Relaxed point defects in RuBiS (Pc)

Each is one defect in a periodic cell, named by the atoms that it adds and removes. Nearby atoms may have rearranged, and its site needn't be the most stable one. Unless it was free, the lattice is the bulk crystal's, which may come from another functional.

Bi in place of one Ru atom (Bi25Ru23S24, charge -1), loosely relaxed in r2SCAN:
72
Lattice="1.3054 0 11.7683 8.858 -6.3378 -5.9493 8.858 6.3378 -5.9493" pbc="T T T"
Ru 15.69 1.344 -10.226
S 14.618 -0.73 -9.631
Bi 12.048 -2.399 -8.083
Ru 14.471 -1.349 -7.258
S 16.653 -0.694 -7.013
S 13.309 0.749 -6.756
Bi 10.77 -3.947 -5.21
Bi 10.776 2.41 -5.212
Bi 13.827 -2.47 -4.958
Bi 7.407 -2.423 -4.92
Ru 9.833 -1.327 -4.874
Bi 7.451 3.92 -4.894
Ru 16.221 -1.339 -4.818
Ru 9.88 4.992 -4.79
Ru 13.179 1.369 -4.393
Ru 6.817 1.36 -4.286
S 12.041 -0.685 -4.161
S 15.408 0.72 -4.082
S 9.038 -5.657 -4.032
S 9.033 0.709 -4.036
S 5.686 -0.725 -3.725
Bi 9.395 -2.455 -2.369
Bi 9.508 3.966 -2.257
Bi 12.462 -4.056 -1.984
Bi 6.172 -3.902 -1.959
Bi 6.16 2.442 -1.968
Bi 12.617 2.497 -2.039
Ru 8.577 -5.007 -1.853
Ru 15.029 1.372 -1.887
Ru 8.565 1.386 -1.848
Bi 11.868 -1.081 -1.467
Ru 5.552 -1.338 -1.333
S 7.778 -0.695 -1.109
S 14.462 -0.679 -0.966
S 4.426 0.729 -0.785
S 17.163 0.756 -0.848
S 10.608 1.101 -0.729
Bi 8.304 -3.93 0.692
Bi 8.218 2.397 0.728
Bi 14.597 2.374 0.672
Bi 11.289 -2.462 1.026
Bi 4.946 -2.418 0.987
Bi 11.263 3.92 0.985
Ru 7.36 -1.332 1.093
Ru 13.762 -1.377 1.301
Ru 10.659 -5.024 1.625
Ru 4.319 1.326 1.622
Ru 10.621 1.389 1.618
S 6.515 0.673 1.888
S 12.851 0.664 1.858
S 9.517 -0.739 2.144
S 3.19 -0.745 2.178
S 9.523 5.598 2.165
Bi 7.023 -2.381 3.626
Bi 13.342 3.944 3.602
Bi 7.027 3.919 3.651
Bi 10.021 -3.889 3.919
Bi 10.01 2.435 3.948
Ru 12.429 1.359 4.026
Ru 6.082 1.33 4.068
Ru 9.372 -1.317 4.522
Ru 9.425 4.978 4.537
Ru 3.051 -1.384 4.585
S 11.585 -0.673 4.75
S 5.273 -0.708 4.829
S 8.246 0.739 5.105
S 1.882 0.674 5.169
Bi 5.723 2.403 6.631
Ru 4.835 -1.354 7.013
S 4.009 0.676 7.801
Ru 3.579 1.329 9.987
S 2.767 -0.705 10.734

Bi in place of one Ru atom (Bi25Ru23S24, charge +2, atomic moments summing to 0.9 μB), relaxed in r2SCAN:
72
Lattice="1.3054 0 11.7683 8.858 -6.3378 -5.9493 8.858 6.3378 -5.9493" pbc="T T T"
Ru 15.652 1.313 -10.204
S 14.522 -0.742 -9.65
Ru 14.411 -1.349 -7.255
S 16.629 -0.712 -7.007
S 13.284 0.74 -6.71
Bi 10.841 2.447 -5.25
Bi 10.788 -4.218 -5.179
Bi 10.107 -1.248 -4.999
Bi 7.305 -2.46 -4.893
Bi 13.836 -2.467 -4.927
Bi 7.408 3.923 -4.892
Ru 16.235 -1.34 -4.822
Ru 9.857 4.982 -4.786
Ru 6.801 1.357 -4.266
Ru 13.233 1.386 -4.306
S 15.418 0.692 -4.051
S 8.971 -5.72 -3.971
S 9.003 0.99 -3.951
S 5.662 -0.722 -3.702
S 12.363 -0.679 -3.621
Bi 9.51 3.962 -2.227
Bi 9.449 -2.442 -2.138
Bi 12.52 -3.926 -1.972
Bi 12.528 2.433 -1.985
Bi 6.165 -3.927 -1.92
Ru 14.961 1.344 -1.882
Bi 6.179 2.436 -1.914
Ru 8.588 -5.026 -1.81
Ru 8.604 1.361 -1.781
Ru 11.927 -1.352 -1.357
Ru 5.569 -1.33 -1.328
S 7.764 -0.672 -1.053
S 14.137 -0.686 -1.1
S 4.435 0.725 -0.765
S 10.788 0.738 -0.798
S 17.108 0.72 -0.839
Bi 14.583 2.395 0.64
Bi 8.263 -3.943 0.728
Bi 8.264 2.409 0.747
Bi 4.936 -2.41 0.992
Bi 11.259 -2.424 0.978
Bi 11.258 3.922 0.965
Ru 13.704 -1.351 1.058
Ru 7.349 -1.328 1.118
Ru 10.653 -4.993 1.594
Ru 10.655 1.36 1.568
Ru 4.333 1.329 1.651
S 12.876 0.709 1.789
S 6.539 0.693 1.904
S 9.469 -0.738 2.113
S 3.191 -0.752 2.203
S 9.526 5.611 2.163
Bi 13.389 -2.461 3.565
Bi 6.969 -2.394 3.648
Bi 13.361 3.967 3.588
Bi 7.003 3.951 3.668
Bi 9.981 -3.925 3.919
Ru 12.457 1.407 3.946
Bi 10.008 2.438 3.915
Ru 6.1 1.335 4.076
S 11.575 -0.681 4.249
Ru 9.322 -1.364 4.523
Ru 3.049 -1.352 4.586
Ru 9.388 4.988 4.552
S 5.261 -0.689 4.831
S 8.255 0.736 5.103
S 1.91 0.719 5.157
Bi 5.726 2.396 6.593
Ru 4.825 -1.331 7.014
S 3.995 0.682 7.776
Ru 3.561 1.315 9.964
S 2.742 -0.719 10.729

Bi in place of one S atom (Bi25Ru24S23, charge +1), loosely relaxed in r2SCAN:
72
Lattice="1.3054 0 11.7683 8.858 -6.3378 -5.9493 8.858 6.3378 -5.9493" pbc="T T T"
Ru 15.732 1.334 -10.231
S 14.593 -0.731 -9.661
Ru 14.436 -1.339 -7.267
S 16.641 -0.683 -7.005
S 13.289 0.736 -6.716
Bi 10.819 -3.953 -5.209
Bi 10.821 2.404 -5.181
Bi 13.806 -2.442 -4.95
Bi 7.52 -2.47 -4.93
Bi 7.483 3.93 -4.892
Ru 9.903 -1.351 -4.84
Ru 16.224 -1.341 -4.828
Ru 9.907 5.014 -4.787
Ru 6.882 1.37 -4.295
Ru 13.208 1.361 -4.335
S 9.08 -5.645 -3.999
S 9.094 0.704 -4.025
S 15.398 0.686 -4.034
S 5.836 -0.682 -3.844
S 12.061 -0.728 -3.773
Bi 9.569 -2.466 -2.275
Bi 9.56 4.005 -2.253
Bi 6.14 -3.907 -1.994
Bi 12.531 -3.909 -2.014
Bi 12.532 2.435 -2.001
Bi 6.22 2.46 -1.964
Ru 8.675 1.46 -1.886
Ru 8.61 -4.999 -1.817
Ru 14.936 1.313 -1.841
Ru 5.202 -1.363 -1.731
Ru 11.953 -1.356 -1.391
S 14.144 -0.721 -1.118
Bi 7.642 -0.75 -0.9
S 4.413 0.725 -0.841
S 17.123 0.723 -0.85
S 10.797 0.754 -0.834
Bi 8.301 2.42 0.714
Bi 14.616 2.354 0.725
Bi 8.282 -3.955 0.786
Bi 11.344 -2.468 0.929
Bi 5.089 -2.36 0.924
Bi 11.285 3.93 0.965
Ru 13.733 -1.345 1.072
Ru 10.695 -4.998 1.572
Ru 4.363 1.319 1.62
Ru 10.701 1.366 1.581
Ru 7.62 -1.377 1.684
S 12.886 0.663 1.859
S 6.605 0.68 1.981
S 9.743 -0.689 2.115
S 9.537 5.608 2.149
S 3.239 -0.762 2.175
Bi 13.363 -2.396 3.606
Bi 13.108 3.848 3.646
Bi 7.004 3.946 3.652
Bi 10.013 -3.923 3.88
Bi 6.89 -2.482 3.902
Bi 9.974 2.412 3.921
Ru 12.388 1.311 4.028
Ru 6.091 1.361 4.104
Ru 9.351 -1.362 4.392
Ru 9.376 5.006 4.549
Ru 3.091 -1.325 4.636
S 11.607 -0.729 4.765
S 5.268 -0.651 4.938
S 1.933 0.735 5.14
S 8.272 0.741 5.076
Bi 5.787 2.418 6.618
Ru 4.966 -1.317 7.173
S 4.065 0.729 7.809
Ru 3.575 1.359 9.969
S 2.709 -0.656 10.742

Bi in place of one S atom (Bi25Ru24S23, charge -1), loosely relaxed in r2SCAN:
72
Lattice="1.3054 0 11.7683 8.858 -6.3378 -5.9493 8.858 6.3378 -5.9493" pbc="T T T"
Ru 15.623 1.351 -10.24
S 14.528 -0.743 -9.676
Ru 14.403 -1.362 -7.278
S 16.607 -0.699 -7.049
S 13.253 0.715 -6.721
Bi 10.779 -3.956 -5.163
Bi 10.767 2.377 -5.195
Bi 13.789 -2.444 -4.96
Bi 7.42 -2.43 -4.879
Bi 7.431 3.903 -4.892
Ru 9.854 -1.357 -4.774
Ru 16.207 -1.35 -4.836
Ru 9.858 4.975 -4.769
Ru 6.814 1.347 -4.271
Ru 13.161 1.313 -4.333
S 15.374 0.669 -4.071
S 9.002 -5.652 -4.015
S 9.027 0.678 -4.014
S 12.028 -0.754 -3.764
S 5.675 -0.736 -3.708
Bi 9.528 3.905 -2.258
Bi 9.488 -2.408 -2.236
Bi 6.079 -3.9 -1.96
Bi 12.613 -3.829 -2.025
Bi 12.513 2.317 -1.993
Ru 8.438 -4.973 -1.884
Ru 14.956 1.303 -1.891
Bi 6.17 2.42 -1.94
Ru 8.589 1.328 -1.832
Ru 11.905 -1.355 -1.37
Ru 5.537 -1.342 -1.311
S 7.758 -0.711 -1.078
S 14.124 -0.716 -1.118
S 4.424 0.732 -0.76
S 10.737 0.701 -0.785
S 17.097 0.723 -0.825
Bi 14.576 2.381 0.641
Bi 8.235 -3.961 0.706
Bi 8.255 2.387 0.703
Bi 4.923 -2.453 1.01
Bi 11.249 -2.44 0.983
Bi 11.278 3.87 0.967
Ru 7.341 -1.358 1.122
Ru 13.68 -1.361 1.073
Ru 10.633 1.344 1.598
Ru 4.348 1.351 1.607
Ru 10.612 -4.956 1.731
S 12.847 0.678 1.844
S 6.542 0.682 1.878
S 3.204 -0.769 2.199
S 9.509 -0.747 2.166
S 9.524 5.617 2.172
Bi 13.325 -2.406 3.615
Bi 7.021 3.936 3.647
Bi 13.314 3.954 3.622
Bi 7.008 -2.408 3.661
Bi 9.992 2.422 3.93
Bi 9.984 -3.897 4.004
Ru 12.406 1.329 4.026
Ru 6.138 1.336 4.056
Ru 3.136 -1.516 4.553
Ru 9.38 -1.346 4.573
Ru 9.387 4.982 4.554
S 5.292 -0.724 4.819
S 11.596 -0.707 4.798
Bi 1.881 0.672 5.137
S 8.256 0.727 5.114
Bi 5.724 2.375 6.609
Ru 4.824 -1.367 7.021
S 3.971 0.686 7.813
Ru 3.566 1.347 10.027
S 2.74 -0.693 10.762

Ru in place of one Bi atom (Bi23Ru25S24, charge +1, atomic moments summing to 1.9 μB), loosely relaxed in r2SCAN:
72
Lattice="1.3054 0 11.7683 8.858 -6.3378 -5.9493 8.858 6.3378 -5.9493" pbc="T T T"
Ru 15.703 1.347 -10.223
S 14.567 -0.733 -9.662
Ru 14.398 -1.396 -7.061
S 16.629 -0.711 -7.028
S 13.285 0.727 -6.701
Bi 10.864 -3.881 -5.245
Bi 10.77 2.389 -5.203
Bi 7.458 -2.425 -4.895
Ru 16.056 -1.381 -4.874
Bi 7.434 3.912 -4.913
Ru 13.662 -2.283 -4.785
Ru 9.898 -1.346 -4.794
Ru 9.861 5.03 -4.813
Ru 13.185 1.321 -4.339
Ru 6.828 1.351 -4.261
S 15.39 0.693 -4.065
S 9.056 -5.619 -4.025
S 9.049 0.683 -4.017
S 12.146 -0.842 -3.829
S 5.697 -0.734 -3.722
Bi 9.521 3.935 -2.277
Bi 9.525 -2.399 -2.249
Bi 12.548 -3.891 -1.998
Bi 12.523 2.412 -2.004
Bi 6.177 -3.92 -1.947
Ru 14.954 1.325 -1.88
Bi 6.18 2.42 -1.892
Ru 8.596 -5.011 -1.844
Ru 8.609 1.329 -1.84
Ru 5.567 -1.355 -1.329
Ru 11.912 -1.359 -1.349
S 7.783 -0.707 -1.081
S 14.12 -0.687 -1.1
S 17.114 0.737 -0.859
S 4.445 0.738 -0.791
S 10.779 0.722 -0.812
Bi 8.264 -3.949 0.693
Bi 8.241 2.379 0.697
Bi 14.604 2.395 0.658
Bi 11.264 3.904 0.941
Bi 4.899 -2.401 1.007
Bi 11.273 -2.427 0.971
Ru 7.346 -1.355 1.114
Ru 13.71 -1.343 1.085
Ru 10.65 -4.992 1.571
Ru 10.653 1.345 1.585
Ru 4.419 1.505 1.57
S 12.867 0.695 1.841
S 6.556 0.676 1.89
S 9.526 -0.74 2.142
S 9.507 5.61 2.106
S 3.188 -0.677 2.163
Bi 13.367 -2.381 3.638
Bi 6.908 3.944 3.588
Bi 13.33 3.95 3.601
Bi 7.007 -2.396 3.654
Bi 10.005 -3.916 3.914
Bi 9.992 2.437 3.905
Ru 12.428 1.34 4.021
Ru 6.095 1.336 4.057
Ru 9.397 -1.343 4.547
Ru 9.361 4.992 4.506
Ru 3.052 -1.343 4.562
S 5.267 -0.699 4.814
S 11.611 -0.688 4.779
S 1.918 0.731 5.119
S 8.258 0.74 5.105
Bi 5.752 2.393 6.617
Ru 4.832 -1.341 7.007
S 4.005 0.686 7.776
Ru 3.575 1.336 9.953
S 2.72 -0.688 10.715

Ru in place of one Bi atom (Bi23Ru25S24, charge +3), loosely relaxed in r2SCAN:
72
Lattice="1.3054 0 11.7683 8.858 -6.3378 -5.9493 8.858 6.3378 -5.9493" pbc="T T T"
Ru 15.711 1.369 -10.232
S 14.554 -0.715 -9.658
Ru 14.416 -1.324 -7.271
S 16.633 -0.669 -7.019
S 13.297 0.757 -6.721
Bi 10.776 2.408 -5.208
Bi 13.672 -2.437 -4.981
Bi 7.453 -2.391 -4.894
Bi 7.477 3.951 -4.908
Ru 16.17 -1.341 -4.843
Ru 9.855 -1.221 -4.819
Ru 9.996 5.174 -4.838
Ru 6.84 1.361 -4.293
Ru 13.163 1.36 -4.319
S 15.368 0.691 -4.063
S 9.044 -5.541 -3.999
S 9.029 0.697 -4.022
S 12.018 -0.693 -3.754
S 5.693 -0.718 -3.73
Bi 9.543 -2.373 -2.296
Bi 9.512 3.967 -2.249
Bi 12.496 -3.895 -1.989
Bi 12.516 2.418 -1.973
Bi 6.204 2.472 -1.968
Bi 6.214 -3.898 -1.938
Ru 8.62 1.344 -1.852
Ru 14.962 1.346 -1.888
Ru 8.65 -4.974 -1.825
Ru 11.911 -1.323 -1.354
Ru 5.574 -1.325 -1.324
S 7.8 -0.694 -1.085
S 14.114 -0.677 -1.097
S 4.468 0.742 -0.79
S 10.762 0.734 -0.801
S 17.101 0.757 -0.849
Bi 8.287 -3.945 0.744
Ru 2.017 1.283 0.681
Bi 8.238 2.407 0.702
Bi 14.599 2.405 0.657
Bi 4.975 -2.468 0.992
Bi 11.272 -2.412 0.989
Bi 11.253 3.927 0.975
Ru 7.367 -1.335 1.102
Ru 13.707 -1.324 1.086
Ru 10.665 -4.973 1.647
Ru 4.207 1.296 1.598
Ru 10.643 1.352 1.579
S 12.855 0.713 1.834
S 6.506 0.691 1.885
S 9.517 -0.724 2.145
S 9.483 5.616 2.136
S 3.247 -0.819 2.24
Bi 13.391 3.905 3.576
Bi 6.96 3.961 3.636
Bi 7.017 -2.378 3.658
Bi 13.317 -2.381 3.672
Bi 9.974 2.44 3.9
Bi 10.038 -3.873 4.013
Ru 12.429 1.371 4.006
Ru 6.072 1.334 4.054
Ru 9.386 -1.308 4.547
Ru 9.371 5.013 4.518
Ru 3.055 -1.349 4.593
S 5.259 -0.696 4.834
S 11.58 -0.619 4.773
S 8.233 0.758 5.091
S 1.926 0.747 5.161
Bi 5.743 2.426 6.621
Ru 4.845 -1.325 7.023
S 4.022 0.71 7.802
Ru 3.574 1.308 10.044
S 2.727 -0.794 10.629

Ru in place of one Bi atom (Bi23Ru25S24, charge -1, atomic moments summing to 1.9 μB), relaxed in r2SCAN:
72
Lattice="1.3054 0 11.7683 8.858 -6.3378 -5.9493 8.858 6.3378 -5.9493" pbc="T T T"
Ru 15.694 1.352 -10.231
S 14.565 -0.736 -9.651
Ru 14.383 -1.368 -7.137
S 16.625 -0.705 -7.036
S 13.28 0.713 -6.711
Bi 10.891 -3.863 -5.229
Bi 10.776 2.383 -5.202
Bi 7.459 -2.432 -4.895
Ru 16.185 -1.323 -4.859
Bi 7.43 3.916 -4.917
Ru 9.878 -1.334 -4.795
Ru 9.864 5.006 -4.81
Ru 13.744 -2.251 -4.711
Ru 13.191 1.29 -4.345
Ru 6.823 1.363 -4.26
S 15.408 0.698 -4.068
S 9.065 -5.617 -4.041
S 9.044 0.689 -4.016
S 12.136 -0.897 -3.849
S 5.701 -0.732 -3.716
Bi 9.527 -2.395 -2.26
Bi 9.511 3.947 -2.275
Bi 12.545 -3.891 -2.021
Bi 12.52 2.405 -2.02
Bi 6.176 -3.924 -1.948
Ru 14.949 1.332 -1.88
Bi 6.17 2.443 -1.884
Ru 8.601 -5.001 -1.85
Ru 8.599 1.342 -1.837
Ru 5.565 -1.362 -1.326
Ru 11.909 -1.36 -1.348
S 7.782 -0.701 -1.08
S 14.117 -0.689 -1.094
S 17.109 0.725 -0.862
S 4.44 0.74 -0.784
S 10.774 0.722 -0.821
Bi 8.267 -3.941 0.688
Bi 8.238 2.399 0.699
Bi 14.6 2.394 0.657
Bi 11.27 3.902 0.948
Bi 4.906 -2.426 1.005
Bi 11.28 -2.43 0.975
Ru 7.343 -1.354 1.113
Ru 13.704 -1.341 1.092
Ru 10.656 -4.98 1.579
Ru 10.652 1.35 1.576
Ru 4.371 1.419 1.595
S 12.862 0.695 1.841
S 6.543 0.688 1.882
S 9.521 -0.738 2.141
S 9.529 5.614 2.12
S 3.191 -0.702 2.171
Bi 6.879 3.945 3.547
Bi 6.999 -2.403 3.649
Bi 13.33 3.949 3.605
Bi 13.362 -2.38 3.661
Bi 10.009 -3.918 3.927
Bi 9.983 2.436 3.898
Ru 12.419 1.344 4.018
Ru 6.094 1.34 4.062
Ru 9.376 -1.35 4.538
Ru 9.368 4.986 4.506
Ru 3.053 -1.36 4.57
S 5.266 -0.701 4.816
S 11.589 -0.687 4.779
S 1.917 0.732 5.123
S 8.249 0.736 5.104
Bi 5.745 2.395 6.614
Ru 4.834 -1.344 7.011
S 4.007 0.689 7.783
Ru 3.57 1.347 9.96
S 2.719 -0.687 10.722

Ru in place of one Bi atom (Bi23Ru25S24, charge -3), loosely relaxed in r2SCAN:
72
Lattice="1.3054 0 11.7683 8.858 -6.3378 -5.9493 8.858 6.3378 -5.9493" pbc="T T T"
Ru 15.663 1.348 -10.212
S 14.559 -0.728 -9.665
Ru 14.439 -1.341 -7.279
S 16.645 -0.689 -7.028
S 13.299 0.75 -6.717
Bi 10.761 2.402 -5.201
Ru 10.507 -4.191 -5.128
Bi 13.666 -2.459 -4.998
Bi 7.475 -2.438 -4.906
Bi 7.46 3.929 -4.911
Ru 16.171 -1.351 -4.84
Ru 9.86 -1.321 -4.811
Ru 9.893 5.053 -4.812
Ru 6.833 1.373 -4.282
Ru 13.154 1.372 -4.315
S 9.099 -5.505 -4.101
S 15.364 0.691 -4.075
S 9.043 0.686 -4.038
S 12.024 -0.726 -3.767
S 5.691 -0.724 -3.719
Bi 9.581 -2.439 -2.34
Bi 9.518 3.965 -2.267
Bi 12.463 -3.915 -2.091
Bi 12.527 2.434 -1.979
Bi 6.215 -3.893 -1.937
Ru 14.944 1.338 -1.884
Bi 6.191 2.431 -1.947
Ru 8.625 -4.991 -1.847
Ru 8.618 1.342 -1.846
Ru 11.914 -1.356 -1.356
Ru 5.562 -1.336 -1.306
S 7.799 -0.713 -1.087
S 14.121 -0.7 -1.117
S 17.105 0.737 -0.85
S 10.771 0.725 -0.812
S 4.438 0.732 -0.744
Bi 8.281 -3.951 0.724
Bi 8.239 2.391 0.704
Bi 14.606 2.392 0.655
Bi 4.937 -2.426 1.02
Bi 11.267 -2.448 0.974
Bi 11.254 3.929 0.961
Ru 7.36 -1.344 1.109
Ru 13.688 -1.344 1.076
Ru 10.641 -4.969 1.623
Ru 4.296 1.319 1.576
Ru 10.652 1.364 1.578
S 12.858 0.693 1.83
S 6.487 0.7 1.878
S 9.527 -0.74 2.147
S 9.505 5.636 2.148
S 3.173 -0.721 2.176
Bi 13.363 -2.411 3.64
Bi 6.983 3.943 3.629
Bi 13.369 3.928 3.593
Bi 7.056 -2.412 3.65
Bi 10 2.438 3.908
Ru 12.433 1.351 4.013
Ru 6.092 1.348 4.081
Bi 10.209 -3.919 4.252
Ru 9.408 -1.326 4.531
Ru 9.384 4.996 4.517
Ru 3.052 -1.353 4.586
S 5.276 -0.701 4.817
S 11.618 -0.688 4.777
S 8.254 0.747 5.092
S 1.919 0.738 5.157
Bi 5.725 2.391 6.595
Ru 4.834 -1.345 7.011
S 4.004 0.696 7.809
Ru 3.708 1.271 10.004
S 2.781 -0.725 10.715

Ru in place of one Bi atom (Bi23Ru25S24, charge +2, atomic moments summing to 1 μB), relaxed in r2SCAN:
72
Lattice="1.3054 0 11.7683 8.858 -6.3378 -5.9493 8.858 6.3378 -5.9493" pbc="T T T"
Ru 15.699 1.377 -10.227
S 14.555 -0.717 -9.652
Ru 14.413 -1.335 -7.265
S 16.628 -0.673 -7.014
S 13.291 0.752 -6.717
Ru 10.843 -4.984 -5.23
Bi 10.777 2.408 -5.207
Bi 13.676 -2.441 -4.975
Bi 7.451 -2.395 -4.893
Bi 7.476 3.956 -4.909
Ru 16.169 -1.343 -4.84
Ru 9.856 -1.24 -4.814
Ru 9.986 5.186 -4.846
Ru 6.845 1.369 -4.296
Ru 13.161 1.364 -4.317
S 15.371 0.696 -4.06
S 9.022 -5.555 -3.983
S 9.038 0.694 -4.027
S 5.694 -0.714 -3.731
S 12.019 -0.701 -3.75
Bi 9.541 -2.378 -2.298
Bi 9.511 3.977 -2.261
Bi 12.492 -3.895 -2.003
Bi 12.516 2.428 -1.973
Bi 6.2 2.457 -1.965
Bi 6.204 -3.899 -1.931
Ru 8.622 1.348 -1.857
Ru 14.948 1.349 -1.88
Ru 8.631 -4.972 -1.819
Ru 11.908 -1.336 -1.354
Ru 5.578 -1.333 -1.322
S 7.805 -0.697 -1.081
S 14.118 -0.682 -1.102
S 17.108 0.761 -0.85
S 4.462 0.733 -0.78
S 10.769 0.738 -0.804
Bi 14.595 2.404 0.649
Bi 8.28 -3.94 0.739
Bi 8.241 2.409 0.697
Bi 4.971 -2.458 0.993
Bi 11.273 -2.421 0.987
Bi 11.256 3.925 0.969
Ru 7.364 -1.333 1.108
Ru 13.699 -1.327 1.091
Ru 10.663 -4.975 1.643
Ru 4.227 1.302 1.6
Ru 10.644 1.358 1.58
S 12.858 0.713 1.832
S 6.523 0.7 1.882
S 9.527 -0.728 2.145
S 9.49 5.616 2.135
S 3.239 -0.798 2.233
Bi 7.015 -2.39 3.65
Bi 13.397 3.91 3.562
Bi 6.963 3.96 3.64
Bi 13.317 -2.391 3.677
Bi 9.976 2.443 3.9
Bi 10.059 -3.881 4.019
Ru 12.428 1.375 4.009
Ru 6.07 1.349 4.052
Ru 9.388 -1.319 4.546
Ru 9.375 5.009 4.517
Ru 3.054 -1.341 4.59
S 5.27 -0.692 4.822
S 11.587 -0.627 4.773
S 8.241 0.752 5.087
S 1.919 0.753 5.165
Bi 5.745 2.423 6.612
Ru 4.84 -1.33 7.01
S 4.021 0.708 7.791
Ru 3.586 1.282 10.049
S 2.745 -0.8 10.624

Ru in place of one Bi atom (Bi23Ru25S24, charge -2, atomic moments summing to 1 μB), loosely relaxed in r2SCAN:
72
Lattice="1.3054 0 11.7683 8.858 -6.3378 -5.9493 8.858 6.3378 -5.9493" pbc="T T T"
Ru 15.681 1.354 -10.216
S 14.564 -0.729 -9.665
Ru 14.433 -1.339 -7.274
S 16.645 -0.688 -7.025
S 13.3 0.751 -6.716
Bi 10.76 2.392 -5.198
Ru 10.551 -4.186 -5.09
Bi 13.674 -2.442 -4.994
Bi 7.463 -2.427 -4.893
Bi 7.463 3.93 -4.909
Ru 16.173 -1.35 -4.839
Ru 9.878 -1.342 -4.805
Ru 9.895 5.054 -4.813
Ru 6.834 1.368 -4.288
Ru 13.161 1.374 -4.316
S 9.116 -5.505 -4.086
S 15.37 0.695 -4.072
S 9.044 0.677 -4.04
S 12.041 -0.722 -3.757
S 5.692 -0.723 -3.728
Bi 9.573 -2.431 -2.32
Bi 9.514 3.964 -2.268
Bi 12.475 -3.914 -2.063
Bi 6.196 2.438 -1.955
Bi 12.526 2.429 -1.977
Bi 6.219 -3.898 -1.933
Ru 14.951 1.343 -1.882
Ru 8.631 -4.99 -1.84
Ru 8.617 1.34 -1.849
Ru 11.919 -1.357 -1.354
Ru 5.57 -1.339 -1.317
S 7.799 -0.708 -1.086
S 14.126 -0.695 -1.115
S 4.437 0.73 -0.781
S 10.77 0.724 -0.809
S 17.116 0.743 -0.848
Bi 8.285 -3.948 0.728
Bi 8.229 2.388 0.702
Bi 14.608 2.39 0.658
Bi 4.934 -2.425 1.012
Bi 11.272 -2.442 0.981
Bi 11.255 3.922 0.962
Ru 7.347 -1.337 1.108
Ru 13.692 -1.341 1.076
Ru 4.189 1.339 1.539
Ru 10.656 -4.974 1.63
Ru 10.644 1.357 1.582
S 12.858 0.693 1.833
S 6.45 0.707 1.866
S 9.504 5.629 2.146
S 3.166 -0.734 2.178
S 9.519 -0.741 2.15
Bi 7.049 -2.405 3.649
Bi 13.362 -2.411 3.636
Bi 6.983 3.945 3.631
Bi 13.368 3.926 3.592
Bi 10 2.434 3.913
Ru 12.433 1.348 4.016
Ru 6.08 1.35 4.074
Bi 10.197 -3.922 4.204
Ru 9.41 -1.34 4.546
Ru 9.386 4.997 4.52
Ru 3.052 -1.354 4.584
S 5.271 -0.7 4.814
S 11.622 -0.692 4.784
S 8.254 0.738 5.087
S 1.923 0.737 5.162
Bi 5.734 2.395 6.595
Ru 4.836 -1.347 7.01
S 4.013 0.694 7.802
Ru 3.691 1.275 9.989
S 2.779 -0.728 10.709

Ru in place of one S atom (Bi24Ru25S23, charge +2), loosely relaxed in r2SCAN:
72
Lattice="1.3054 0 11.7683 8.858 -6.3378 -5.9493 8.858 6.3378 -5.9493" pbc="T T T"
Ru 15.675 1.345 -10.224
S 14.543 -0.73 -9.67
Ru 14.404 -1.338 -7.278
S 16.586 -0.722 -7.032
S 13.281 0.736 -6.718
Bi 10.791 -3.946 -5.202
Bi 10.782 2.389 -5.209
Bi 7.444 -2.432 -4.902
Bi 13.784 -2.427 -4.941
Bi 7.438 3.909 -4.898
Ru 9.873 -1.343 -4.803
Ru 16.21 -1.329 -4.829
Ru 9.874 4.992 -4.803
Ru 6.834 1.34 -4.278
Ru 13.176 1.347 -4.318
S 15.379 0.696 -4.068
S 9.038 -5.661 -4.041
S 9.045 0.687 -4.028
S 12.042 -0.727 -3.767
S 5.705 -0.739 -3.72
Bi 9.538 -2.353 -2.252
Bi 9.523 3.984 -2.262
Bi 12.492 -3.948 -1.968
Bi 6.174 2.421 -1.953
Bi 12.514 2.422 -1.983
Ru 8.681 -5.065 -1.85
Bi 6.185 -3.914 -1.945
Ru 14.952 1.345 -1.893
Ru 8.624 1.319 -1.847
Ru 11.918 -1.317 -1.375
Ru 5.572 -1.339 -1.327
S 7.773 -0.693 -1.069
S 14.131 -0.684 -1.124
S 4.437 0.739 -0.778
S 10.786 0.726 -0.818
S 17.115 0.724 -0.846
Bi 8.258 -3.959 0.714
Bi 8.269 2.392 0.696
Bi 14.599 2.391 0.652
Bi 4.938 -2.426 1.006
Bi 11.266 -2.416 0.953
Bi 11.292 3.929 0.969
Ru 7.37 -1.326 1.11
Ru 13.693 -1.343 1.061
Ru 10.652 -5.041 1.588
Ru 10.66 1.347 1.571
Ru 4.338 1.361 1.611
S 12.866 0.686 1.834
S 6.531 0.699 1.88
S 3.185 -0.713 2.17
S 9.52 -0.717 2.153
S 9.507 5.582 2.187
Bi 13.331 -2.397 3.599
Bi 13.35 3.94 3.607
Bi 7.019 -2.395 3.652
Bi 7.004 3.948 3.669
Bi 10.01 -3.902 3.945
Bi 10.005 2.415 3.92
Ru 12.434 1.334 4.01
Ru 6.115 1.341 4.055
Ru 9.397 -1.339 4.538
Ru 9.393 4.989 4.548
Ru 3.042 -1.158 4.586
S 5.307 -0.681 4.831
S 11.607 -0.692 4.779
S 8.263 0.735 5.1
Ru 1.835 0.784 5.208
Bi 5.751 2.393 6.606
Ru 4.848 -1.336 7.008
S 4.008 0.684 7.784
Ru 3.564 1.341 9.966
S 2.754 -0.7 10.732
